Relaxed crystal structures

Mn4SbTe3 (P63/mmc), relaxed in r2SCAN:
{"group": "P6_3/mmc", "cell": {"a": 8.242, "c": 6.407}, "sites": [["Mn", "2a", 0, 0, 0], ["Mn", "6g", 0.5, 0, 0], ["Sb", "2c", "1/3", "2/3", 0.25], ["Te", "6h", 0.8332, 0.6664, 0.25]]}

Li3MnSb2 (I-42d), relaxed in r2SCAN:
{"group": "I-42d", "cell": {"a": 6.497, "c": 12.782}, "sites": [["Mn", "4a", 0, 0, 0], ["Li", "4b", 0, 0, 0.5], ["Li", "8c", 0, 0, 0.2558], ["Sb", "8d", 0.2317, 0.25, 0.125]]}

Na3MnSb2 (I-42d), relaxed in r2SCAN:
{"group": "I-42d", "cell": {"a": 6.962, "c": 14.181}, "sites": [["Mn", "4a", 0, 0, 0], ["Na", "4b", 0, 0, 0.5], ["Na", "8c", 0, 0, 0.2702], ["Sb", "8d", 0.1932, 0.25, 0.125]]}

Li5Mn3Sb4 (I-42m), relaxed in r2SCAN:
{"group": "I-42m", "cell": {"a": 6.473, "c": 12.974}, "sites": [["Li", "2a", 0, 0, 0], ["Mn", "2b", 0, 0, 0.5], ["Mn", "4d", 0, 0.5, 0.25], ["Li", "4c", 0, 0.5, 0], ["Li", "4e", 0, 0, 0.2458], ["Sb", "8i", 0.2557, 0.2557, 0.1269]]}

Li5Mn3Sb4 (P-43m), relaxed in r2SCAN:
{"group": "P-43m", "cell": {"a": 6.471}, "sites": [["Li", "1a", 0, 0, 0], ["Li", "1b", 0.5, 0.5, 0.5], ["Li", "3d", 0.5, 0, 0], ["Mn", "3c", 0, 0.5, 0.5], ["Sb", "4e", 0.2531, 0.2531, 0.2531]]}

Li4Mn2Sb3 (Imm2), relaxed in r2SCAN:
{"group": "Imm2", "cell": {"a": 13.772, "b": 4.568, "c": 6.468}, "sites": [["Li", "2a", 0, 0, 0], ["Mn", "4c", 0.3337, 0, -0.0083], ["Li", "2a", 0, 0, 0.5007], ["Li", "4c", 0.3392, 0, 0.4949], ["Sb", "2b", 0, 0.5, 0.2602], ["Sb", "4c", 0.3286, 0.5, 0.2377]]}

Li4Mn2Sb3 (Cc), relaxed in r2SCAN:
{"group": "Cc", "cell": {"a": 7.93, "b": 13.736, "c": 7.914, "beta": 109.42}, "sites": [["Li", "4a", 0, 0.0838, 0], ["Mn", "4a", 0.0083, 0.4169, 0.0045], ["Mn", "4a", 0.0017, 0.7493, 0.0041], ["Li", "4a", 0.7617, 0.0811, 0.2503], ["Li", "4a", 0.7444, 0.42, 0.2536], ["Li", "4a", 0.7517, 0.7487, 0.2525], ["Sb", "4a", 0.3875, 0.0823, 0.1317], ["Sb", "4a", 0.373, 0.4116, 0.1205], ["Sb", "4a", 0.3742, 0.7559, 0.1309]]}

Li3MnSb2 (P-4m2), relaxed in r2SCAN:
{"group": "P-4m2", "cell": {"a": 4.233, "c": 6.993}, "sites": [["Li", "1a", 0, 0, 0], ["Li", "2g", 0, 0.5, 0.3449], ["Mn", "1b", 0.5, 0.5, 0], ["Sb", "2g", 0, 0.5, 0.7521]]}

Li3MnSb2 (Ibam), relaxed in r2SCAN:
{"group": "Ibam", "cell": {"a": 13.987, "b": 5.998, "c": 6.045}, "sites": [["Mn", "4a", 0, 0, 0.25], ["Li", "4b", 0.5, 0, 0.25], ["Li", "8j", 0.328, 0.2491, 0], ["Sb", "8j", 0.1251, 0.2379, 0]]}

Li3MnSb2 (P42/nmc), relaxed in r2SCAN:
{"group": "P4_2/nmc", "origin": 1, "cell": {"a": 4.23, "c": 14.005}, "sites": [["Mn", "2a", 0, 0, 0], ["Li", "2b", 0, 0, 0.5], ["Li", "4d", 0, 0.5, 0.1728], ["Sb", "4d", 0, 0.5, 0.3759]]}
